Relaxed surfaces of ScRh3Sn2 (P-3m1)

Miller indices refer to the conventional cell with roughly a = 4.5 Å, c = 5.5 Å. A slab's termination, or an adsorbate's site, needn't be the most stable one. Unless it was free, the lattice is the bulk crystal's, which may come from another functional.

A (11-20) slab (15 Rh, 5 Sc and 10 Sn atoms), relaxed in r2SCAN:
30
Lattice="5.5589 0 0 0 7.904 0 0 0 24.0268" pbc="T T F"
Sn 3.749 1.388 7.314
Sn 1.81 6.516 7.314
Sc 0 3.952 7.447
Rh 0.942 1.211 7.645
Rh 4.617 6.693 7.645
Rh 2.779 3.952 7.722
Sc 0 0 9.727
Sn 1.783 2.601 9.734
Sn 3.776 5.303 9.734
Rh 2.779 0 9.85
Rh 4.584 2.654 9.772
Rh 0.975 5.25 9.772
Sn 3.855 1.299 12.013
Rh 1.093 1.381 12.013
Sc 0 3.952 12.013
Rh 2.779 3.952 12.013
Rh 4.466 6.524 12.013
Sn 1.704 6.606 12.013
Rh 2.779 0 14.177
Sc 0 0 14.3
Sn 1.783 2.601 14.293
Rh 4.584 2.654 14.254
Rh 0.975 5.25 14.254
Sn 3.776 5.303 14.293
Rh 2.779 3.952 16.305
Rh 0.942 1.211 16.382
Rh 4.617 6.693 16.382
Sc 0 3.952 16.58
Sn 3.749 1.388 16.713
Sn 1.81 6.516 16.713

A (01-12) slab (15 Rh, 5 Sc and 10 Sn atoms), relaxed in r2SCAN:
30
Lattice="4.5634 0 0 0 9.6631 0 0 0 24.4269" pbc="T T F"
Sn 0 6.475 7.481
Sn 0 3.177 7.622
Sc 0 9.651 7.701
Rh 2.282 1.737 7.872
Rh 2.282 4.84 7.866
Rh 2.282 7.877 7.976
Sn 2.282 0.044 9.867
Sc 2.282 3.235 9.928
Rh 0 4.943 9.884
Rh 0 8.076 9.992
Rh 0 1.495 10.073
Sn 2.282 6.362 10.084
Sn 0 3.3 12.097
Rh 2.282 8.172 12.088
Rh 2.282 1.634 12.213
Sc 0 6.465 12.213
Rh 2.282 4.758 12.339
Sn 0 9.63 12.329
Sn 2.282 6.569 14.343
Rh 0 1.772 14.354
Rh 0 4.854 14.435
Sc 2.282 0.032 14.499
Rh 0 7.987 14.543
Sn 2.282 3.223 14.559
Rh 2.282 5.054 16.45
Rh 2.282 1.531 16.555
Rh 2.282 8.091 16.561
Sc 0 3.279 16.726
Sn 0 0.091 16.805
Sn 0 6.455 16.946

A (0001) slab (18 Rh, 6 Sc and 12 Sn atoms), relaxed in r2SCAN:
36
Lattice="4.5634 0 0 0 7.904 0 0 0 31.5768" pbc="T T F"
Rh 0 7.756 7.947
Sn 0 2.451 8.425
Sn 2.282 6.441 8.401
Rh 0 5.055 9.336
Rh 2.282 1.209 9.354
Sc 2.282 3.788 10.085
Sc 0 7.707 10.3
Rh 0 2.46 11.221
Rh 2.282 6.367 11.319
Sn 2.282 1.135 11.975
Sn 0 5.058 11.973
Rh 2.282 3.725 12.956
Rh 0 7.713 13.051
Sn 0 2.481 14.073
Sn 2.282 6.444 14.101
Rh 2.282 1.15 14.624
Rh 0 5.078 14.611
Sc 0 0.009 15.812
Sc 2.282 3.943 15.765
Rh 0 2.802 16.953
Rh 2.282 6.778 16.966
Sn 2.282 1.471 17.504
Sn 0 5.412 17.475
Rh 2.282 4.143 18.525
Rh 0 0.227 18.621
Sn 0 2.817 19.602
Sn 2.282 6.798 19.604
Rh 0 5.489 20.257
Rh 2.282 1.492 20.356
Sc 2.282 4.149 21.277
Sc 0 0.164 21.491
Rh 0 2.743 22.223
Rh 2.282 6.801 22.241
Sn 2.282 1.501 23.152
Sn 0 5.415 23.176
Rh 2.282 4.1 23.63

A (10-10) slab (12 Rh, 4 Sc and 8 Sn atoms), relaxed in r2SCAN:
24
Lattice="4.5634 0 0 0 5.5589 0 0 0 29.3908" pbc="T T F"
Sn 0 2.031 7.457
Rh 0 4.819 7.708
Sc 2.282 0.131 8.594
Rh 2.282 2.835 8.942
Rh 0 1.119 10.137
Sn 0 3.919 10.119
Sn 2.282 1.906 11.389
Rh 2.282 4.732 11.443
Sc 0 0.137 12.737
Rh 0 2.928 12.697
Rh 2.282 1.333 13.965
Sn 2.282 4.003 14.031
Sn 0 1.556 15.36
Rh 0 4.226 15.426
Rh 2.282 2.631 16.694
Sc 2.282 5.422 16.654
Rh 0 0.826 17.947
Sn 0 3.653 18.002
Sn 2.282 1.64 19.271
Rh 2.282 4.44 19.253
Rh 0 2.724 20.449
Sc 0 5.428 20.797
Rh 2.282 0.74 21.682
Sn 2.282 3.528 21.934

A (11-22) slab (18 Rh, 6 Sc and 12 Sn atoms), relaxed in r2SCAN:
36
Lattice="7.1921 0 0 0 7.904 0 0 0 25.8507" pbc="T T F"
Sn 2.892 5.142 7.565
Rh 3.512 2.687 8.3
Sc 4.328 0.006 8.611
Rh 0.848 3.934 8.781
Sn 1.436 1.294 9.066
Rh 4.969 5.3 9.281
Sn 5.786 2.66 9.486
Rh 2.212 6.681 9.718
Rh 6.448 0.06 10.311
Sc 2.86 3.938 10.388
Sn 0.048 5.358 10.814
Rh 3.718 1.297 10.939
Rh 0.571 2.622 11.451
Sn 4.247 6.581 11.453
Sc 1.424 0.037 12.039
Rh 4.994 3.902 12.11
Sn 5.797 1.307 12.682
Rh 2.133 5.335 12.72
Rh 6.414 6.521 13.131
Sn 2.75 2.645 13.168
Rh 3.553 0.05 13.741
Sc 7.122 3.915 13.811
Rh 0.783 1.33 14.399
Sn 4.3 5.275 14.397
Rh 4.829 2.655 14.912
Sn 1.307 6.498 15.037
Sc 5.687 0.014 15.463
Rh 2.099 3.892 15.54
Rh 6.334 5.175 16.133
Sn 2.761 1.292 16.364
Rh 3.578 6.556 16.57
Sn 7.111 2.658 16.785
Rh 0.506 0.018 17.07
Sc 4.219 3.946 17.24
Rh 5.035 1.265 17.55
Sn 5.655 6.714 18.286

A (01-13) slab (42 Rh, 14 Sc and 28 Sn atoms), relaxed in r2SCAN:
84
Lattice="9.1268 0 0 -2.2817 13.0946 0 0 0 26.644" pbc="T T F"
Sn -0.027 12.571 7.805
Sn 4.6 12.579 7.807
Rh 0.007 0.893 7.911
Sc -0.009 9.499 8.33
Sc 4.576 9.498 8.328
Rh 6.847 11.091 8.259
Rh 2.289 11.233 8.267
Sn 0.001 6.369 8.622
Sn 4.567 6.368 8.629
Rh 2.286 7.821 8.907
Rh 6.846 7.838 8.905
Sn 0.001 3.152 9.319
Rh 2.296 4.844 9.282
Rh 6.837 4.859 9.287
Sn 4.566 3.169 9.376
Rh 2.325 1.608 9.736
Rh 6.807 1.619 9.739
Sc 4.567 0.065 9.887
Sc 6.846 13.056 10.078
Rh 4.546 11.419 10.443
Sn 2.286 9.935 10.496
Sn 6.844 9.931 10.529
Rh 0.021 11.41 10.454
Rh 0.004 8.349 10.867
Rh 4.564 8.351 10.872
Rh 0.002 5.249 11.228
Sn 2.282 6.694 11.233
Sn 6.849 6.698 11.238
Rh 4.566 5.259 11.264
Sc 2.271 3.592 11.556
Sc 6.858 3.59 11.57
Rh 4.568 1.98 11.984
Sn 2.3 0.446 12.134
Sn 6.83 0.446 12.143
Rh -0.004 1.964 12.056
Rh 2.3 11.929 12.524
Rh 6.825 11.889 12.581
Rh 2.282 8.803 12.931
Rh 6.848 8.803 12.941
Sn 0.005 10.267 12.923
Sn 4.559 10.279 12.924
Sc 0 7.156 13.322
Sc 4.563 7.156 13.322
Sn -0.005 4.046 13.721
Sn 4.568 4.034 13.72
Rh 2.279 5.51 13.703
Rh 6.845 5.509 13.713
Rh 2.302 2.424 14.063
Rh 6.827 2.384 14.12
Sn -0.018 0.772 14.51
Sn 4.579 0.773 14.501
Rh 0.004 12.349 14.588
Rh 4.559 12.333 14.66
Sc 2.269 10.723 15.074
Sc 6.856 10.721 15.088
Sn 2.277 7.615 15.406
Sn 6.845 7.619 15.411
Rh -0.002 9.064 15.416
Rh 4.561 9.054 15.38
Rh -0.004 5.964 15.777
Rh 4.563 5.962 15.772
Sn 2.282 4.382 16.115
Sn 6.841 4.378 16.148
Rh -0.021 2.903 16.19
Rh 4.581 2.894 16.201
Sc 2.281 1.257 16.566
Sc 6.842 1.153 16.757
Rh 2.32 12.694 16.905
Rh 6.801 12.705 16.908
Sn 4.56 11.144 17.268
Sn -0.001 11.161 17.325
Rh 2.29 9.454 17.358
Rh 6.831 9.469 17.362
Rh 2.281 6.475 17.739
Rh 6.841 6.492 17.737
Sn -0.001 7.944 18.022
Sn 4.56 7.945 18.015
Sc 0.009 4.814 18.314
Sc 4.55 4.815 18.316
Rh 6.838 3.08 18.377
Rh 2.279 3.222 18.385
Rh 2.275 0.325 18.733
Sn 0.027 1.742 18.839
Sn 4.527 1.734 18.837

A (01-11) slab (30 Rh, 10 Sc and 20 Sn atoms), relaxed in r2SCAN:
60
Lattice="4.5634 0 0 0 13.6412 0 0 0 31.005" pbc="T T F"
Sc 0 0.079 7.688
Rh 2.282 1.557 8.278
Sn 0 3.042 8.437
Rh 0 8.574 8.386
Sn 2.282 9.846 8.526
Rh 2.282 4.476 9.21
Rh 0 11.507 9.189
Sn 0 6.119 9.359
Sn 2.282 12.893 9.531
Rh 0 0.682 10.235
Rh 2.282 7.464 10.189
Sc 2.282 2.306 10.698
Sc 0 9.098 10.692
Rh 0 3.909 11.124
Rh 2.282 10.724 11.221
Sn 2.282 5.235 11.771
Sn 0 12.054 11.856
Rh 0 6.795 12.211
Rh 2.282 0.007 12.271
Sn 2.282 8.458 12.702
Sn 0 1.687 12.753
Rh 2.282 2.945 13.466
Rh 0 9.729 13.504
Sc 0 4.602 13.883
Sc 2.282 11.418 13.94
Rh 2.282 6.308 14.216
Rh 0 13.172 14.269
Sn 0 7.474 15.029
Sn 2.282 0.674 15.057
Rh 0 2.314 15.502
Rh 2.282 9.135 15.502
Sn 2.282 3.955 15.948
Sn 0 10.796 15.976
Rh 0 5.098 16.736
Rh 2.282 11.962 16.789
Sc 0 0.027 17.122
Sc 2.282 6.852 17.065
Rh 2.282 1.684 17.539
Rh 0 8.541 17.501
Sn 0 2.942 18.252
Sn 2.282 9.812 18.303
Rh 2.282 4.622 18.734
Rh 0 11.475 18.794
Sn 0 6.216 19.149
Sn 2.282 13.035 19.234
Rh 2.282 7.546 19.784
Rh 0 0.72 19.881
Sc 2.282 2.323 20.307
Sc 0 9.172 20.313
Rh 0 3.947 20.77
Rh 2.282 10.806 20.816
Sn 2.282 5.377 21.474
Sn 0 12.151 21.646
Rh 2.282 0.153 21.795
Rh 0 6.763 21.816
Sn 2.282 8.424 22.479
Sn 0 1.587 22.568
Rh 0 9.696 22.619
Rh 2.282 3.072 22.727
Sc 0 4.55 23.317

A (10-12) slab (15 Rh, 5 Sc and 10 Sn atoms), relaxed in r2SCAN:
30
Lattice="4.5634 0 0 0 9.6631 0 0 0 27.4582" pbc="T T F"
Rh 0 0.261 8.064
Sn 0 7.384 8.504
Sc 2.282 9.601 9.159
Rh 0 4.948 9.527
Sn 0 2.214 9.759
Rh 2.282 7.008 10.021
Sn 2.282 4.313 10.706
Rh 0 9.12 10.821
Rh 2.282 1.513 11.483
Sc 0 6.397 11.521
Rh 0 3.581 12.155
Sn 2.282 8.508 12.173
Sn 0 1.084 13.037
Rh 2.282 5.911 13.077
Sc 2.282 3.163 13.729
Rh 0 7.995 13.729
Rh 2.282 0.415 14.382
Sn 0 5.243 14.421
Rh 0 2.745 15.304
Sn 2.282 7.482 15.286
Sc 0 9.592 15.937
Rh 2.282 4.813 15.976
Rh 0 6.869 16.637
Sn 2.282 2.013 16.752
Rh 2.282 8.982 17.438
Sn 0 4.112 17.7
Rh 0 1.378 17.932
Sc 2.282 6.389 18.3
Sn 0 8.606 18.954
Rh 0 6.065 19.394

A (11-23) slab (48 Rh, 16 Sc and 32 Sn atoms), relaxed in r2SCAN:
96
Lattice="9.6631 0 0 3.1979 14.4256 0 0 0 26.4072" pbc="T T F"
Sn 9.612 14.274 7.566
Sn 3.184 7.08 7.668
Sc 3.244 14.134 7.653
Rh 1.688 5.01 8.443
Rh 4.683 5.037 8.409
Sn 9.692 2.792 8.546
Rh 8.141 4.892 8.503
Rh 8.153 12.243 8.495
Rh 11.187 12.297 8.461
Rh 4.84 12.317 8.552
Sn 6.391 10.074 8.694
Sn 3.263 2.858 8.835
Sc 6.517 2.926 8.799
Sn 9.685 10.088 8.897
Sc 3.241 10.178 8.871
Rh 1.53 0.752 9.623
Rh 4.859 0.812 9.624
Rh 8.125 0.728 9.67
Rh 11.29 8.038 9.673
Rh 4.814 8.053 9.733
Rh 7.981 8.101 9.774
Sn 6.397 5.87 10.148
Sn 9.72 5.918 10.312
Sc 3.202 5.725 10.375
Sn 3.144 12.936 10.422
Sc 9.616 12.962 10.436
Sn 6.51 13.11 10.394
Rh 1.474 3.522 10.958
Rh 8.05 3.479 11.049
Rh 4.934 3.608 11.084
Rh 7.91 10.828 11.104
Rh 4.792 10.77 11.186
Rh 11.309 10.817 11.208
Sn 6.395 1.393 11.685
Sc 3.192 1.479 11.715
Sn 3.158 8.633 11.735
Sn 9.704 1.429 11.812
Sc 9.585 8.696 11.781
Sn 6.476 8.679 11.888
Rh 7.942 6.38 12.322
Rh 4.745 13.656 12.449
Rh 4.856 6.417 12.46
Rh 1.625 6.568 12.567
Rh 11.258 13.642 12.581
Rh 8.043 13.766 12.626
Sn 3.111 4.298 13.05
Sc 9.628 4.308 13.133
Sn 6.488 4.315 13.207
Sn 9.536 11.528 13.2
Sc 6.396 11.535 13.274
Sn 3.25 11.545 13.358
Rh 7.982 2.077 13.781
Rh 4.766 2.201 13.826
Rh 4.736 9.275 13.84
Rh 11.169 9.426 13.948
Rh 1.616 2.187 13.958
Rh 8.082 9.464 14.085
Sn 9.549 7.165 14.519
Sc 6.44 7.147 14.626
Sn 6.321 14.414 14.596
Sn 6.431 0.025 14.722
Sn 3.203 7.21 14.672
Sc 12.833 14.364 14.692
Rh 4.716 5.026 15.199
Rh 1.569 5.073 15.222
Rh 8.114 5.016 15.304
Rh 11.09 12.235 15.323
Rh 4.887 12.321 15.45
Rh 7.974 12.365 15.358
Sn 9.514 2.733 16.013
Sn 3.217 2.907 15.986
Sc 6.408 2.881 15.971
Sc 3.159 10.118 16.032
Sn 6.304 9.925 16.095
Sn 9.628 9.973 16.259
Rh 8.043 7.742 16.633
Rh 4.701 0.69 16.737
Rh 4.735 7.805 16.735
Rh 11.21 7.79 16.674
Rh 7.967 0.606 16.783
Rh 1.634 0.666 16.784
Sc 3.12 5.665 17.536
Sn 6.339 5.755 17.511
Sc 9.507 12.917 17.609
Sn 3.098 12.985 17.572
Sn 9.634 5.769 17.713
Rh 1.522 3.526 17.856
Rh 4.837 3.546 17.947
Rh 7.871 3.6 17.912
Rh 7.883 10.952 17.904
Sn 6.333 13.051 17.861
Rh 4.674 10.833 17.964
Rh 11.341 10.806 17.998
Sn 3.178 8.763 18.74
Sn 6.413 1.57 18.841
Sc 3.118 1.709 18.754

A (11-21) slab (30 Rh, 10 Sc and 20 Sn atoms), relaxed in r2SCAN:
60
Lattice="7.1921 0 0 1.4944 13.2076 0 0 0 25.4541" pbc="T T F"
Sn 5.811 2.399 7.769
Rh 3.695 11.666 7.837
Sn 2.952 9.112 7.852
Rh 6.533 13.189 8.44
Sc 1.443 3.806 8.531
Rh 2.273 6.64 8.486
Sc 5.733 10.385 8.535
Rh 0.714 1.151 9.021
Sn 4.309 5.116 9.023
Rh 5.008 7.763 9.106
Sn 1.372 11.691 9.07
Rh 3.564 2.528 9.616
Rh 7.938 9.087 9.709
Sn 7.226 6.378 9.764
Sn 4.404 13.009 9.931
Rh 6.406 3.759 10.136
Rh 3.57 10.325 10.348
Sc 5.759 0.973 10.619
Sc 2.888 7.595 10.681
Rh 2.176 4.852 10.935
Rh 6.542 11.475 11.028
Sn 1.341 2.279 11.287
Sn 5.722 8.895 11.333
Rh 4.997 6.071 11.686
Rh 2.168 12.717 11.76
Sn 4.381 3.428 12.018
Sn 1.528 10.043 12.097
Rh 3.498 0.838 12.338
Rh 7.783 7.379 12.317
Sc 7.181 4.72 12.665
Sc 4.354 11.344 12.789
Rh 6.543 2.018 13.117
Rh 3.752 8.685 13.137
Sn 2.816 6.021 13.357
Sn 7.154 12.636 13.436
Rh 2.175 3.347 13.695
Rh 6.538 9.993 13.768
Sn 5.813 7.169 14.121
Sn 1.508 0.578 14.167
Rh 4.994 4.589 14.426
Rh 2.168 11.212 14.519
Sc 4.282 1.883 14.835
Sc 1.455 8.469 14.774
Rh 0.773 5.739 15.106
Rh 5.129 12.305 15.318
Sn 7.131 3.055 15.523
Rh 3.597 6.977 15.745
Sn 4.31 9.686 15.69
Rh 6.477 0.329 15.838
Rh 6.527 8.301 16.348
Rh 2.135 1.705 16.433
Sn 2.971 4.373 16.384
Sn 7.226 10.948 16.431
Sc 5.802 5.679 16.919
Sc 2.901 12.258 16.923
Rh 5.002 2.875 17.015
Rh 2.071 9.424 16.968
Rh 0.648 4.398 17.617
Sn 1.391 6.952 17.602
Sn 4.23 0.457 17.685

A (10-11) slab (30 Rh, 10 Sc and 20 Sn atoms), relaxed in r2SCAN:
60
Lattice="4.5634 0 0 0 13.6412 0 0 0 31.005" pbc="T T F"
Sn 2.282 11.503 7.51
Sc 0 0.135 7.715
Sn 0 4.359 7.728
Rh 0 11.518 9.044
Rh 2.282 4.45 9.145
Rh 2.282 0.066 9.232
Rh 0 6.57 9.224
Rh 2.282 9.396 9.207
Rh 0 2.172 9.269
Sn 2.282 6.782 10.481
Sn 0 9.156 10.554
Sn 2.282 2.358 10.746
Sc 2.282 11.367 10.715
Sc 0 4.554 10.783
Sn 0 13.526 10.776
Rh 2.282 8.928 12.205
Rh 0 2.079 12.314
Rh 0 6.845 12.318
Rh 2.282 4.749 12.417
Rh 0 11.377 12.407
Rh 2.282 13.611 12.425
Sn 0 4.426 13.842
Sc 0 9.048 13.837
Sn 2.282 11.236 13.846
Sc 2.282 2.258 13.903
Sn 0 0.035 14.043
Sn 2.282 6.906 13.966
Rh 0 6.629 15.408
Rh 2.282 4.506 15.502
Rh 2.282 9.182 15.546
Rh 0 11.327 15.502
Rh 2.282 13.471 15.459
Rh 0 2.383 15.596
Sn 2.282 2.106 17.039
Sn 0 8.977 16.962
Sc 2.282 6.754 17.102
Sn 0 4.587 17.163
Sn 2.282 11.418 17.159
Sc 0 13.605 17.168
Rh 2.282 4.264 18.588
Rh 2.282 9.042 18.58
Rh 0 11.276 18.598
Rh 0 2.167 18.687
Rh 0 6.933 18.691
Rh 2.282 0.084 18.8
Sc 0 4.458 20.222
Sn 0 9.127 20.229
Sn 2.282 6.655 20.259
Sc 2.282 11.286 20.29
Sn 2.282 2.23 20.524
Sn 0 13.498 20.451
Rh 0 6.84 21.736
Rh 0 2.442 21.781
Rh 2.282 8.946 21.773
Rh 2.282 13.257 21.798
Rh 2.282 4.562 21.86
Rh 0 11.136 21.961
Sn 0 4.653 23.277
Sc 0 8.878 23.29
Sn 2.282 11.15 23.495
